Relaxed crystal structures

Ta6Co6Si (R-3m), relaxed in r2SCAN:
{"group": "R-3m", "cell": {"a": 4.859, "c": 25.615}, "sites": [["Si", "3a", 0, 0, 0], ["Co", "18h", 0.167, 0.833, 0.7416], ["Ta", "6c", 0, 0, 0.1689], ["Ta", "6c", 0, 0, 0.3472], ["Ta", "6c", 0, 0, 0.4501]]}

W6Co6Si (R-3m), relaxed in r2SCAN:
{"group": "R-3m", "cell": {"a": 4.733, "c": 25.223}, "sites": [["Si", "3a", 0, 0, 0], ["Co", "18h", 0.1655, 0.8345, 0.7429], ["W", "6c", 0, 0, 0.1681], ["W", "6c", 0, 0, 0.3476], ["W", "6c", 0, 0, 0.4504]]}

Hf2Ta4Co6Si (R-3m), relaxed in r2SCAN:
{"group": "R-3m", "cell": {"a": 4.932, "c": 25.575}, "sites": [["Si", "3a", 0, 0, 0], ["Co", "18h", 0.1684, 0.8316, 0.7435], ["Ta", "6c", 0, 0, 0.1691], ["Hf", "6c", 0, 0, 0.3459], ["Ta", "6c", 0, 0, 0.4503]]}

Ta6ReCo6 (R-3m), relaxed in r2SCAN:
{"group": "R-3m", "cell": {"a": 4.885, "c": 26.377}, "sites": [["Re", "3a", 0, 0, 0], ["Co", "18h", 0.1643, 0.8357, 0.7437], ["Ta", "6c", 0, 0, 0.1642], ["Ta", "6c", 0, 0, 0.3454], ["Ta", "6c", 0, 0, 0.4504]]}

Ta6Co6Al (R-3m), relaxed in r2SCAN:
{"group": "R-3m", "cell": {"a": 4.897, "c": 25.732}, "sites": [["Al", "3a", 0, 0, 0], ["Co", "18h", 0.1659, 0.8341, 0.7437], ["Ta", "6c", 0, 0, 0.1685], ["Ta", "6c", 0, 0, 0.3451], ["Ta", "6c", 0, 0, 0.4495]]}

Hf2W4Co6Si (R-3m), relaxed in r2SCAN:
{"group": "R-3m", "cell": {"a": 4.823, "c": 25.497}, "sites": [["Si", "3a", 0, 0, 0], ["Co", "18h", 0.1672, 0.8328, 0.7446], ["W", "6c", 0, 0, 0.1687], ["Hf", "6c", 0, 0, 0.3506], ["W", "6c", 0, 0, 0.4536]]}

Ta6Co6Be (R-3m), relaxed in r2SCAN:
{"group": "R-3m", "cell": {"a": 4.853, "c": 25.32}, "sites": [["Be", "3a", 0, 0, 0], ["Co", "18h", 0.1695, 0.8305, 0.7409], ["Ta", "6c", 0, 0, 0.1688], ["Ta", "6c", 0, 0, 0.3441], ["Ta", "6c", 0, 0, 0.4492]]}

LaCo6Si6 (C2/m), relaxed in r2SCAN:
{"group": "C2/m", "cell": {"a": 8.505, "b": 5.125, "c": 8.394, "beta": 109.36}, "sites": [["La", "2a", 0, 0, 0], ["Co", "4i", 0.3798, 0, 0.6244], ["Co", "8j", 0.1323, 0.2544, 0.6458], ["Si", "4i", 0.1271, 0, 0.4105], ["Si", "4i", 0.2936, 0, 0.8478], ["Si", "4i", 0.3917, 0, 0.1445]]}

LaCo6Si6 (R-3m), no spin, relaxed in r2SCAN:
{"group": "R-3m", "cell": {"a": 5.006, "c": 23.688}, "sites": [["La", "3a", 0, 0, 0], ["Co", "18h", 0.1633, 0.8367, 0.4536], ["Si", "6c", 0, 0, 0.137], ["Si", "6c", 0, 0, 0.2825], ["Si", "6c", 0, 0, 0.3814]]}

Ta6Co6Si (R-3m), relaxed in PBEsol:
{"group": "R-3m", "cell": {"a": 4.839, "c": 25.52}, "sites": [["Si", "3a", 0, 0, 0], ["Co", "18h", 0.1668, 0.8332, 0.7418], ["Ta", "6c", 0, 0, 0.1688], ["Ta", "6c", 0, 0, 0.3469], ["Ta", "6c", 0, 0, 0.45]]}

Ta6Co6Si (R-3m), relaxed in r2SCAN:
{"group": "R-3m", "cell": {"a": 4.308, "c": 34.658}, "sites": [["Si", "3a", 0, 0, 0], ["Co", "6c", 0, 0, 0.0713], ["Ta", "6c", 0, 0, 0.1491], ["Ta", "6c", 0, 0, 0.2321], ["Co", "6c", 0, 0, 0.3087], ["Ta", "6c", 0, 0, 0.3816], ["Co", "6c", 0, 0, 0.4565]]}

Ta6Co6Si (P63/mmc), relaxed in r2SCAN:
{"group": "P6_3/mmc", "cell": {"a": 4.86, "c": 17.064}, "sites": [["Si", "2a", 0, 0, 0], ["Co", "12k", 0.8334, 0.6668, 0.1122], ["Ta", "2b", 0, 0, 0.25], ["Ta", "2d", "1/3", "2/3", 0.75], ["Ta", "4f", "1/3", "2/3", 0.0209], ["Ta", "4f", "1/3", "2/3", 0.1753]]}

Ta6Co6Si (Cm), relaxed in r2SCAN:
{"group": "Cm", "cell": {"a": 8.292, "b": 4.878, "c": 9.113, "beta": 106.92}, "sites": [["Ta", "2a", 0, 0, 0], ["Ta", "2a", 0.0937, 0, 0.2984], ["Ta", "2a", 0.1939, 0, 0.6074], ["Ta", "2a", 0.3806, 0, 0.1483], ["Ta", "2a", 0.7123, 0, 0.1472], ["Ta", "2a", 0.886, 0, 0.6796], ["Co", "2a", 0.5432, 0, 0.6429], ["Co", "2a", 0.6334, 0, 0.4211], ["Co", "4b", 0.2082, 0.25, 0.8692], ["Co", "4b", 0.3838, 0.2469, 0.4197], ["Si", "2a", 0.4583, 0, 0.8703]]}
